Relaxed structures from a DFT study of these cases:
- an O vacancy with added F near the interface of La-doped HfO2/SiO2 on Si(001)
- an O vacancy near the interface of La-doped HfO2/SiO2 on Si(001)

They can include metastable forms and reference structures, such as a clean host or a free molecule. Learned potentials proposed many of the starting structures, and made any amorphous part.

A periodic cell (FH4Hf29La4O128Si122, charge -1), relaxed in r2SCAN:
288
Lattice="10.8885 0 0 0 10.8885 0 -0.2157 0.2866 38.3443" pbc="T T T"
Si 7.326 1.464 0.158
Si 6.372 6.555 0.307
Si 3.534 9.448 0.274
Si 9.22 3.948 0.452
Si 4.251 4.298 0.543
Si 1.634 6.979 0.514
Si 9.914 10.001 0.517
Si 0.647 0.93 0.593
Si 5.514 2.598 1.513
Si 5.296 8.3 1.509
Si 2.477 0.022 1.75
Si 7.978 5.486 1.689
Si 10.856 8.187 1.674
Si 8.229 0.071 1.816
Si 10.734 2.764 1.803
Si 2.769 5.501 1.903
Si 4.005 1.395 2.934
Si 6.704 4.042 3.041
Si 9.406 6.855 2.985
Si 6.7 9.575 2.956
Si 1.283 4.123 3.086
Si 4.077 6.974 3.122
Si 9.424 1.478 3.247
Si 1.24 9.527 3.164
Si 5.334 0.04 4.344
Si 2.672 2.748 4.384
Si 5.388 5.49 4.396
Si 10.772 5.506 4.385
Si 8.057 8.218 4.356
Si 10.798 0.048 4.496
Si 8.03 2.808 4.525
Si 2.646 8.225 4.495
Si 3.988 4.149 5.747
Si 1.313 1.408 5.798
Si 6.656 1.395 5.784
Si 9.439 4.173 5.804
Si 1.249 6.845 5.781
Si 6.75 6.842 5.766
Si 4.012 9.607 5.792
Si 9.398 9.566 5.771
Si 5.322 2.789 7.133
Si 10.805 2.788 7.124
Si 2.619 5.484 7.121
Si 5.368 8.213 7.115
Si 10.783 8.228 7.129
Si 8.05 10.93 7.121
Si 2.659 0.058 7.17
Si 8.096 5.522 7.172
Si 3.982 1.443 8.524
Si 9.419 1.415 8.466
Si 1.266 4.142 8.494
Si 6.706 4.14 8.492
Si 3.988 6.857 8.47
Si 9.448 6.89 8.519
Si 1.268 9.579 8.502
Si 6.708 9.582 8.491
Si 5.374 0.083 9.845
Si 10.807 0.094 9.837
Si 8.041 2.748 9.846
Si 5.344 5.508 9.848
Si 10.817 5.521 9.849
Si 2.596 2.784 9.866
Si 2.633 8.2 9.855
Si 8.071 8.244 9.856
Si 9.439 4.122 11.132
Si 3.969 4.136 11.194
Si 6.714 6.875 11.205
Si 4.008 9.607 11.161
Si 9.425 9.644 11.172
Si 1.249 1.447 11.258
Si 6.676 1.428 11.284
Si 1.292 6.837 11.255
Si 8.075 5.432 12.481
Si 5.365 8.283 12.537
Si 10.789 8.284 12.49
Si 2.68 10.959 12.541
Si 5.231 2.783 12.629
Si 10.745 2.844 12.594
Si 2.647 5.423 12.628
Si 8.109 10.979 12.604
Si 9.457 6.828 13.745
Si 1.269 9.648 13.846
Si 6.664 4.155 13.886
Si 4.026 6.885 13.861
Si 6.737 9.619 13.945
Si 9.403 1.511 14.001
Si 3.872 1.424 14.092
Si 1.265 4.063 14.067
Si 0.289 0.469 15.103
Si 0.2 5.859 15.134
Si 7.913 7.923 15.084
Si 2.456 8.072 15.107
Si 5.609 5.791 15.198
Si 5.589 0.312 15.28
Si 7.743 2.637 15.309
Si 1.955 2.183 15.433
O 1.329 6.972 15.544
O 6.776 6.877 15.64
O 6.673 1.46 15.741
O 8.86 8.402 16.325
H 5.008 5.219 16.428
H 10.769 10.84 16.424
O 3.143 8.624 16.472
O 8.184 3.467 16.64
O 10.446 5.465 16.566
O 5.018 10.496 16.631
O 2.007 2.389 17.086
Si 3.759 9.809 17.378
O 2.611 10.875 17.671
Si 8.861 8.363 17.934
Si 8.089 3.989 18.177
Si 10.465 5.668 18.156
Si 1.89 1.29 18.331
O 7.186 5.33 18.332
O 7.369 8.008 18.427
O 9.386 9.797 18.401
O 9.825 7.148 18.533
O 0.329 0.873 18.582
O 9.569 4.434 18.683
O 1.041 5.658 18.816
O 4.296 9.178 18.754
O 7.486 2.776 19.028
O 5.153 6.746 19.088
Si 6.773 6.671 19.166
Si 10.257 10.739 19.411
O 2.561 1.731 19.717
Si 4.235 7.897 19.768
O 5.603 1.064 19.881
O 3.226 4.755 20.01
O 2.748 7.289 20.011
Si 2.029 5.828 20.095
Si 6.52 2.324 20.248
O 0.289 9.627 20.192
O 9.306 0.633 20.411
O 5.625 3.675 20.559
O 7.293 6.734 20.687
O 2.836 9.967 20.788
O 5.047 8.52 21.039
Hf 4.702 10.667 21.105
Si 4.289 4.387 21.186
O 0.591 3.131 21.267
O 1.092 5.679 21.434
La 9.946 7.454 21.434
Si 1.381 9.858 21.419
O 9.51 5.054 21.483
O 7.395 2.135 21.603
O 8.491 9.203 21.585
Hf 2.162 2.031 21.712
Si 0.028 4.442 21.975
O 4.94 5.656 21.953
Hf 8.317 0.3 22.106
O 1.025 0.358 22.187
O 3.495 3.487 22.232
O 6.339 10.423 22.223
Hf 6.779 8.335 22.294
O 1.088 8.607 22.349
La 7.346 4.649 22.415
O 3.863 0.88 22.486
O 7.837 6.812 23.113
O 9.568 0.659 23.539
O 10.752 4.159 23.553
O 2.742 6.934 23.601
O 10.272 7.44 23.696
O 1.943 2.048 23.851
Hf 4.533 6.279 23.884
O 5.4 8.018 23.863
O 7.62 9.204 24.165
O 5.675 2.17 24.297
Hf 1.216 7.925 24.339
Hf 0.448 0.848 24.426
O 6.086 4.858 24.351
Hf 3.883 1.453 24.482
Hf 8.685 7.539 24.9
O 1.404 10.017 24.9
O 4.405 10.486 25.061
O 0.886 6.026 25.272
Hf 10.714 4.348 25.543
Hf 6.075 9.362 25.471
O 9.071 5.627 25.663
O 10.598 2.183 25.797
Hf 6.169 3.37 25.819
O 4.127 5.979 25.83
F 3.879 3.225 25.945
O 9.715 8.715 26.121
O 8.043 3.021 26.215
O 2.609 1.027 26.328
O 7.014 7.557 26.278
O 2.099 7.995 26.265
Hf 2.932 9.832 26.538
Hf 2.287 6.018 26.73
O 4.625 8.573 26.741
O 1.46 4.147 26.852
O 7.109 10.298 26.974
O 5.533 1.836 27.082
O 6.403 4.989 27.26
Hf 5.359 6.767 27.312
Hf 9.336 2.134 27.511
Hf 8.352 5.472 27.595
O 9.946 4.191 27.673
Hf 3.625 1.929 27.837
Hf 8.87 9.204 27.843
O 9.854 11.088 27.755
O 4.171 10.762 28.088
O 3.748 5.894 28.282
O 8.889 7.178 28.32
O 1.031 6.242 28.382
O 1.743 9.687 28.355
Hf 6.258 0.396 28.625
O 7.719 1.919 28.947
O 0.053 2.236 28.876
Hf 0.933 4.139 28.893
O 2.741 3.321 29.016
Hf 0.429 0.26 29.28
O 5.731 7.241 29.269
O 10.296 9.279 29.399
O 7.604 9.807 29.445
O 5.139 2.011 29.505
Hf 1.003 7.907 29.517
O 2.371 0.933 29.58
O 8.041 4.766 29.552
O 3.045 7.95 29.897
Hf 3.299 10.011 29.948
Hf 4.085 6.141 30.204
O 5.285 10.159 30.203
Hf 6.757 3.309 30.278
O 5.171 4.476 30.584
Hf 6.472 8.575 30.647
O 2.199 5.28 30.654
O -0.11 4.563 30.767
O 10.701 7.152 30.883
O 8.085 7.502 30.947
Hf 9.103 5.816 31.007
O 1.378 9.394 31.104
O 10.7 0.581 31.231
La 3.622 2.349 31.226
O 6.224 2.071 31.846
O 1.177 2.833 31.849
O 5.063 7.389 31.758
La 9.682 9.032 31.834
Si 1.308 4.56 31.855
O 3.364 10.839 31.871
O 7.883 4.286 32.016
Si 0.009 1.775 32.294
O 9.418 2.339 32.5
O 7.216 9.536 32.533
O 2.921 4.287 32.696
O 9.331 6.588 33.012
Hf 2.216 9.674 32.991
O 0.689 5.244 33.183
Si 8.485 3.414 33.253
Si 4.554 7.432 33.306
O 3.006 7.897 33.278
Si 6.063 2.004 33.447
O 0.515 1.269 33.77
O 4.836 3.054 33.769
O 4.742 5.895 33.85
O 0.219 9.667 33.834
O 5.798 0.476 33.922
Si 3.964 4.458 33.9
Si 10.208 5.648 33.946
Si 6.425 9.833 33.916
O 7.386 2.623 34.14
O 5.375 8.59 34.11
O 9.365 4.288 34.27
O 2.989 10.612 34.59
Si -0.001 10.98 34.79
O 9.38 0.444 35.289
O 3.282 4.436 35.348
O 7.325 9.795 35.29
O 10.606 6.231 35.394
Si 2.568 0.334 35.99
O 2.689 1.956 36.044
O 0.955 10.885 36.103
Si 8.198 10.741 36.261
Si 2.471 3.513 36.374
O 0.924 4.009 36.363
Si 0.101 5.372 36.7
O 7.225 0.927 37.055
O 3.448 10.578 37.216
H 6.783 7.351 37.407
O 8.995 9.896 37.408
O 9.654 4.969 37.505
H 0.755 1.758 37.611
O 0.975 6.378 37.589
O 3.077 3.817 37.832
O 7.998 3.086 38.208
O 5.033 5.703 38.204
O 2.391 8.435 38.256

A periodic cell (FH4Hf29La4O128Si122, charge -1), relaxed in HSE06:
288
Lattice="10.8885 0 0 0 10.8885 0 -0.2157 0.2866 38.3443" pbc="T T T"
Si 7.336 1.464 0.169
Si 6.395 6.561 0.333
Si 3.54 9.443 0.293
Si 9.243 3.929 0.476
Si 1.629 6.979 0.496
Si 9.912 9.999 0.523
Si 0.655 0.918 0.62
Si 4.276 4.302 0.556
Si 5.532 2.596 1.526
Si 5.302 8.296 1.528
Si 8.003 5.482 1.702
Si 10.866 8.188 1.679
Si 2.488 0.015 1.773
Si 8.235 0.069 1.826
Si 10.741 2.745 1.838
Si 2.765 5.497 1.891
Si 4.021 1.394 2.946
Si 9.425 6.855 2.997
Si 6.709 9.572 2.969
Si 6.723 4.038 3.051
Si 1.297 4.117 3.097
Si 4.075 6.966 3.123
Si 1.247 9.521 3.178
Si 9.429 1.463 3.269
Si 5.35 0.041 4.356
Si 2.689 2.748 4.393
Si 5.398 5.488 4.396
Si 10.791 5.505 4.394
Si 8.072 8.218 4.364
Si 10.811 0.041 4.51
Si 8.043 2.807 4.54
Si 2.658 8.221 4.504
Si 1.329 1.408 5.805
Si 6.671 1.394 5.797
Si 4.007 4.149 5.754
Si 9.457 4.173 5.812
Si 1.266 6.842 5.793
Si 6.763 6.842 5.767
Si 4.027 9.605 5.798
Si 9.414 9.562 5.784
Si 5.34 2.792 7.142
Si 10.826 2.79 7.131
Si 2.641 5.485 7.129
Si 5.388 8.215 7.119
Si 10.803 8.228 7.137
Si 8.069 10.932 7.13
Si 2.678 0.059 7.175
Si 8.113 5.525 7.174
Si 4.002 1.445 8.529
Si 9.441 1.419 8.472
Si 1.288 4.143 8.5
Si 6.729 4.143 8.496
Si 4.011 6.859 8.475
Si 9.467 6.891 8.524
Si 1.29 9.581 8.507
Si 6.729 9.584 8.497
Si -0.056 0.1 9.839
Si 5.399 0.09 9.848
Si 2.62 2.788 9.872
Si 8.066 2.756 9.851
Si -0.047 5.526 9.851
Si 5.371 5.513 9.851
Si 2.658 8.204 9.858
Si 8.095 8.249 9.86
Si 9.466 4.13 11.135
Si 3.999 4.141 11.195
Si 6.741 6.878 11.209
Si 4.034 9.613 11.161
Si 9.452 9.651 11.173
Si 6.702 1.436 11.287
Si 1.273 1.451 11.262
Si 1.319 6.842 11.257
Si 8.105 5.44 12.486
Si -0.07 8.295 12.49
Si 5.396 8.293 12.533
Si 2.71 10.967 12.541
Si 8.14 0.102 12.603
Si 5.262 2.793 12.634
Si 10.774 2.852 12.595
Si 2.679 5.43 12.625
Si 9.488 6.841 13.746
Si 1.3 9.659 13.846
Si 6.698 4.164 13.894
Si 4.058 6.897 13.855
Si 6.769 9.629 13.938
Si 9.432 1.523 14.002
Si 3.902 1.431 14.09
Si 1.303 4.065 14.061
Si 0.324 0.486 15.097
Si 0.24 5.865 15.117
Si 7.946 7.941 15.086
Si 2.49 8.081 15.106
Si 5.642 5.808 15.19
Si 5.62 0.316 15.277
Si 7.771 2.642 15.32
Si 1.995 2.19 15.438
O 1.364 6.978 15.524
O 6.804 6.898 15.625
O 6.701 1.464 15.736
O 8.879 8.426 16.332
H 5.04 5.244 16.422
H -0.087 10.863 16.419
O 10.492 5.462 16.547
O 3.171 8.628 16.476
O 5.046 10.489 16.62
O 8.211 3.457 16.66
O 2.059 2.387 17.092
Si 3.792 9.811 17.377
O 2.651 10.88 17.674
Si 8.93 8.374 17.939
Si 10.529 5.678 18.133
Si 8.139 4.015 18.183
Si 1.935 1.293 18.341
O 7.247 5.362 18.325
O 9.475 9.795 18.416
O 9.901 7.158 18.512
O 7.453 8.027 18.47
O 0.375 0.884 18.59
O 9.623 4.458 18.675
O 1.113 5.655 18.772
O 4.321 9.199 18.769
O 7.53 2.844 19.077
O 5.223 6.773 19.071
Si 6.839 6.687 19.18
Si 10.328 10.743 19.434
O 2.606 1.695 19.741
O 5.693 1.078 19.846
Si 4.295 7.901 19.769
O 3.252 4.718 20.03
O 2.818 7.268 19.992
Si 2.079 5.819 20.066
O 0.373 9.654 20.221
Si 6.574 2.337 20.279
O 9.37 0.62 20.439
O 5.643 3.66 20.646
O 7.344 6.715 20.705
O 2.912 9.914 20.894
O 5.126 8.528 21.023
Hf 4.77 10.678 21.052
O 0.653 3.144 21.236
Si 4.302 4.404 21.233
O 1.115 5.696 21.386
O 9.551 5.062 21.541
La 9.983 7.464 21.463
Si 1.437 9.849 21.479
O 7.459 2.138 21.621
O 8.526 9.204 21.612
Hf 2.206 2.035 21.734
O 4.914 5.724 21.928
Si 0.087 4.446 21.957
Hf 8.395 0.302 22.144
O 1.132 0.365 22.236
O 6.374 10.454 22.224
O 3.507 3.538 22.313
Hf 6.811 8.372 22.33
O 4.007 1.004 22.375
La 7.353 4.684 22.386
O 1.058 8.609 22.392
O 7.794 6.823 23.176
O 9.693 0.611 23.547
O 0.008 4.141 23.531
O 2.718 6.983 23.619
O 10.228 7.455 23.719
O 2.059 2.003 23.939
Hf 4.51 6.371 23.864
O 5.419 8.096 23.909
O 5.977 4.873 24.213
O 7.648 9.268 24.172
Hf 4.106 1.608 24.37
O 5.923 2.278 24.393
Hf 1.172 7.903 24.406
Hf 0.537 0.841 24.534
Hf 8.667 7.566 24.941
O 1.415 9.943 24.898
O 4.279 10.683 25.107
O 0.941 5.994 25.299
Hf -0.115 4.321 25.507
Hf 6.08 9.606 25.457
O 9.164 5.627 25.611
O 10.416 2.181 25.739
O 4.165 5.912 25.816
Hf 5.995 3.697 25.86
O 9.883 8.585 26.141
O 4.198 2.678 26.24
O 2.136 7.942 26.319
O 7.819 3.224 26.499
Hf 2.807 9.847 26.543
O 6.649 5.636 26.622
O 7.218 8.182 26.567
O 4.649 8.677 26.637
O 1.972 0.876 26.676
O 1.537 4.045 26.823
Hf 2.329 5.951 26.762
O 6.698 10.959 26.771
Hf 5.363 6.954 27.313
Hf 9.198 2.031 27.452
Hf 8.383 5.325 27.526
O 9.985 4.083 27.561
O 9.694 10.964 27.708
Hf 8.92 8.937 27.844
Hf 3.236 1.905 27.868
O 4.052 10.823 28.019
F 5.863 3.857 28.107
O 3.832 5.929 28.245
O 9.072 6.964 28.339
O 1.075 6.132 28.413
O 1.68 9.575 28.424
Hf 6.16 0.305 28.658
O -0.135 2.145 28.832
Hf 0.756 4.066 28.853
O 7.599 1.783 28.95
O 2.55 3.308 29.152
O 7.446 9.634 29.173
Hf 0.317 11.064 29.189
O 4.943 1.913 29.28
O 5.777 7.175 29.276
O 10.271 9.183 29.443
O 8.008 4.695 29.462
O 2.221 0.873 29.627
Hf 1.029 7.8 29.589
O 3.086 7.942 29.843
Hf 6.575 3.306 30.023
Hf 3.218 9.988 29.962
Hf 4.071 6.116 30.206
O 5.212 10.065 30.192
Hf 6.464 8.527 30.635
O 5.008 4.399 30.657
O -0.093 4.556 30.701
O 2.21 5.486 30.837
Hf 9.056 5.777 30.936
O 10.669 7.079 30.915
O 8.099 7.493 30.887
O 10.706 0.491 31.196
La 3.554 2.307 31.213
O 1.394 9.209 31.203
O 6.109 2.005 31.647
O 5.063 7.357 31.735
O 1.143 2.811 31.778
O 7.849 4.279 31.918
Si 1.305 4.555 31.861
La 9.745 8.916 31.914
O 3.305 10.81 31.871
Si -0.002 1.728 32.218
O 9.425 2.337 32.376
O 7.272 9.492 32.49
O 2.84 4.172 32.74
O 9.275 6.546 32.984
Hf 2.237 9.627 33.044
Si 8.448 3.377 33.119
O 0.602 5.17 33.175
Si 6.034 1.925 33.255
Si 4.594 7.374 33.298
O 3.067 7.874 33.353
O 4.823 2.973 33.648
O 0.48 1.247 33.714
O 5.786 0.404 33.769
Si 3.975 4.379 33.848
O 4.755 5.812 33.764
O 7.36 2.518 33.946
Si 10.121 5.58 33.923
O 0.245 9.645 33.882
Si 6.463 9.796 33.865
O 5.47 8.509 34.078
O 9.262 4.23 34.211
O 3.007 10.607 34.621
Si 0.006 10.992 34.784
O 9.392 0.445 35.295
O 3.393 4.379 35.339
O 7.329 9.833 35.26
O 10.521 6.163 35.373
Si 2.578 0.341 36.01
O 2.714 1.956 36.074
O 0.96 10.932 36.099
O 0.994 4.049 36.338
Si 8.202 10.754 36.258
Si 2.527 3.52 36.371
Si 0.112 5.368 36.683
O 7.233 0.934 37.064
O 3.44 10.579 37.243
H 6.802 7.361 37.432
O 8.989 9.908 37.413
O 9.715 4.917 37.537
O 0.949 6.437 37.538
H 0.769 1.76 37.645
O 3.116 3.835 37.83
O 8.006 3.085 38.233
O 5.062 5.708 38.234
O 2.406 8.43 38.276

A periodic cell (H4Hf29La4O128Si122), relaxed in r2SCAN:
287
Lattice="10.8885 0 0 0 10.8885 0 -0.2157 0.2866 38.3443" pbc="T T T"
Si 7.37 1.471 0.137
Si 6.432 6.582 0.325
Si 3.57 9.458 0.31
Si 9.258 3.947 0.479
Si 4.312 4.32 0.519
Si 1.661 6.992 0.47
Si 9.971 10.018 0.505
Si 0.703 0.941 0.611
Si 5.547 2.603 1.499
Si 5.331 8.305 1.527
Si 8.017 5.492 1.706
Si 0.003 8.189 1.66
Si 2.511 0.023 1.785
Si 8.264 0.069 1.794
Si 10.767 2.76 1.823
Si 2.79 5.501 1.861
Si 4.044 1.407 2.94
Si 6.73 4.043 3.041
Si 9.445 6.866 2.989
Si 6.736 9.586 2.959
Si 1.32 4.133 3.082
Si 4.09 6.968 3.11
Si 9.446 1.469 3.247
Si 1.261 9.521 3.174
Si 5.369 0.049 4.349
Si 2.703 2.758 4.385
Si 5.405 5.49 4.391
Si 10.807 5.513 4.387
Si 8.088 8.225 4.359
Si 10.817 0.044 4.502
Si 8.055 2.808 4.525
Si 2.672 8.221 4.497
Si 1.337 1.413 5.794
Si 6.684 1.401 5.794
Si 4.014 4.154 5.754
Si 9.466 4.178 5.8
Si 1.276 6.847 5.791
Si 6.771 6.847 5.76
Si 4.039 9.61 5.789
Si 9.421 9.568 5.783
Si 5.346 2.793 7.14
Si 10.829 2.792 7.124
Si 2.644 5.486 7.13
Si 5.393 8.217 7.115
Si 10.807 8.23 7.137
Si 8.073 10.934 7.131
Si 2.682 0.061 7.167
Si 8.117 5.525 7.167
Si 4.003 1.446 8.527
Si 9.443 1.422 8.47
Si 1.288 4.144 8.5
Si 6.729 4.147 8.495
Si 4.012 6.863 8.475
Si 9.467 6.891 8.522
Si 1.291 9.586 8.505
Si 6.73 9.585 8.498
Si 10.829 0.101 9.841
Si 8.062 2.754 9.85
Si 5.392 0.086 9.85
Si 2.616 2.785 9.874
Si -0.052 5.524 9.852
Si 5.365 5.513 9.853
Si 2.654 8.206 9.859
Si 8.091 8.246 9.863
Si 9.458 4.128 11.136
Si 3.988 4.142 11.201
Si 6.73 6.879 11.214
Si 4.025 9.613 11.169
Si 9.446 9.651 11.176
Si 1.267 1.449 11.269
Si 6.694 1.434 11.287
Si 1.311 6.844 11.258
Si 8.092 5.436 12.486
Si 5.377 8.286 12.546
Si 10.812 8.295 12.496
Si 8.124 0.093 12.607
Si 5.25 2.789 12.636
Si 10.76 2.847 12.6
Si 2.662 5.43 12.634
Si 2.697 10.961 12.556
Si 9.47 6.842 13.741
Si 6.684 4.159 13.895
Si 4.038 6.89 13.875
Si 1.291 9.648 13.87
Si 9.417 1.512 14.005
Si 6.747 9.626 13.95
Si 3.887 1.434 14.101
Si 1.276 4.072 14.073
Si 0.304 0.477 15.111
Si 0.203 5.868 15.13
Si 7.921 7.929 15.083
Si 2.467 8.062 15.138
Si 5.625 5.793 15.201
Si 5.6 0.317 15.287
Si 7.756 2.632 15.313
Si 1.966 2.195 15.438
O 1.333 6.968 15.58
O 6.788 6.885 15.653
O 6.685 1.46 15.763
O 8.861 8.408 16.336
H 5.024 5.221 16.432
H 10.787 10.86 16.439
O 3.154 8.6 16.524
O 10.406 5.475 16.551
O 5.018 10.5 16.645
O 8.205 3.45 16.656
O 2.011 2.399 17.106
Si 3.757 9.821 17.381
O 2.597 10.874 17.681
Si 8.869 8.373 17.938
Si 10.455 5.679 18.134
Si 8.086 4.016 18.166
Si 1.885 1.294 18.328
O 7.185 5.364 18.289
O 9.403 9.801 18.416
O 9.834 7.16 18.548
O 7.381 8.037 18.465
O 0.332 0.886 18.623
O 9.555 4.466 18.707
O 1.047 5.641 18.763
O 4.27 9.247 18.814
O 5.141 6.765 19.032
O 7.445 2.854 19.058
Si 6.764 6.681 19.142
Si 10.25 10.749 19.428
O 2.57 1.702 19.734
Si 4.219 7.887 19.738
O 5.602 1.08 19.808
O 2.736 7.277 19.977
O 3.165 4.716 20.062
Si 1.998 5.826 20.056
Si 6.478 2.344 20.241
O 0.258 9.65 20.26
O 9.282 0.645 20.415
O 5.551 3.668 20.632
O 7.244 6.696 20.683
O 2.789 9.934 20.904
O 5.017 8.491 21.025
Hf 4.675 10.642 20.971
O 0.594 3.156 21.246
Si 4.219 4.392 21.253
O 1.038 5.723 21.385
La 9.887 7.458 21.434
Si 1.324 9.872 21.505
O 7.358 2.139 21.59
O 9.472 5.032 21.591
O 8.419 9.204 21.575
Hf 2.148 2.033 21.687
Si 0.039 4.464 21.973
O 4.823 5.696 21.992
Hf 8.267 0.31 22.081
O 1.013 0.412 22.243
O 6.266 10.443 22.18
O 3.929 0.969 22.326
O 3.44 3.508 22.343
Hf 6.711 8.36 22.288
La 7.271 4.659 22.397
O 0.951 8.677 22.478
O 7.72 6.829 23.117
O 9.54 0.617 23.51
O 0.04 4.181 23.557
O 2.563 6.977 23.741
O 10.154 7.366 23.692
Hf 4.388 6.408 23.885
O 5.272 8.135 23.86
O 2.029 1.973 23.973
O 5.844 2.389 24.165
O 7.55 9.223 24.171
Hf 4.053 1.6 24.265
Hf 0.405 0.859 24.418
O 6.029 5.056 24.35
Hf 1.012 7.978 24.478
Hf 8.564 7.518 24.889
O 1.324 10.054 24.988
O 4.247 10.716 25.132
O 0.724 6.107 25.446
Hf 10.692 4.358 25.512
Hf 5.989 9.51 25.454
O 8.926 5.539 25.579
O 10.402 2.204 25.7
Hf 5.983 3.637 25.744
O 4.098 5.946 25.846
O 9.812 8.562 26.069
O 4.22 2.649 26.216
O 2.067 8.014 26.339
O 7.033 7.81 26.406
O 7.715 3.049 26.489
Hf 2.8 9.874 26.602
O 4.576 8.671 26.707
O 6.787 10.8 26.746
O 1.5 4.083 26.791
Hf 2.254 6.018 26.769
O 1.85 0.821 27.1
O 6.322 5.14 27.226
Hf 5.315 6.898 27.34
Hf 9.222 2.024 27.439
Hf 8.295 5.346 27.549
O 9.906 4.106 27.552
O 9.788 10.975 27.647
Hf 3.317 1.953 27.926
Hf 9.072 8.948 27.889
O 4.178 10.899 28.026
O 3.727 5.997 28.314
O 9.002 6.974 28.33
O 1.027 6.163 28.424
O 1.901 9.503 28.52
Hf 6.249 0.325 28.607
O -0.077 2.178 28.793
Hf 0.753 4.073 28.809
O 7.707 1.782 28.981
Hf 0.531 11.101 28.99
O 5.141 2.113 29.14
O 7.539 9.612 29.117
O 2.583 3.382 29.172
O 5.799 7.204 29.277
O 10.471 9.17 29.336
O 8.05 4.672 29.493
O 2.399 0.917 29.707
Hf 1.231 7.725 29.741
O 3.285 7.992 30.021
Hf 3.369 10.009 30.026
Hf 6.774 3.249 30.209
O 5.363 10.182 30.208
Hf 4.176 6.121 30.255
O 5.178 4.398 30.556
Hf 6.538 8.547 30.64
O -0.024 4.586 30.689
O 2.205 5.719 30.829
O 10.685 7.114 30.936
O 8.167 7.526 30.888
O 0 0.505 31.043
Hf 9.113 5.802 30.967
La 3.655 2.292 31.236
O 1.442 9.151 31.304
O 6.166 1.956 31.714
O 1.239 2.862 31.776
Si 1.391 4.626 31.812
O 5.226 7.325 31.777
O 7.931 4.153 31.915
La 9.849 9.031 31.855
O 3.41 10.77 31.931
Si 0.123 1.701 32.13
O 9.49 2.193 32.309
O 7.311 9.525 32.47
O 3.026 4.272 32.556
O 9.292 6.396 32.966
Si 8.574 3.253 33.113
Hf 2.327 9.574 33.108
O 0.749 5.212 33.17
Si 6.088 1.899 33.338
Si 4.719 7.351 33.333
O 3.18 7.82 33.367
O 0.601 1.197 33.625
O 4.876 2.971 33.679
O 5.817 0.386 33.835
Si 4.037 4.399 33.817
O 4.89 5.788 33.802
Si 10.223 5.503 33.906
O 0.304 9.619 33.887
Si 6.541 9.791 33.882
O 7.452 2.468 33.972
O 5.571 8.493 34.118
O 9.471 4.079 34.152
O 3.096 10.569 34.659
Si 0.079 11.001 34.751
O 9.466 0.503 35.232
O 3.269 4.406 35.209
O 7.455 9.831 35.233
O 10.542 6.125 35.35
Si 2.64 0.354 36.022
O 2.768 1.973 36.013
O 1.018 10.954 36.073
Si 8.297 10.791 36.226
Si 2.524 3.53 36.328
O 0.977 4.017 36.362
Si 0.129 5.368 36.692
O 7.301 0.955 37.013
O 3.49 10.625 37.272
H 6.852 7.389 37.432
O 9.098 9.946 37.363
O 9.718 4.968 37.544
O 0.999 6.449 37.495
H 0.84 1.77 37.635
O 3.189 3.88 37.738
O 8.038 3.099 38.204
O 5.101 5.731 38.202
O 2.429 8.456 38.245
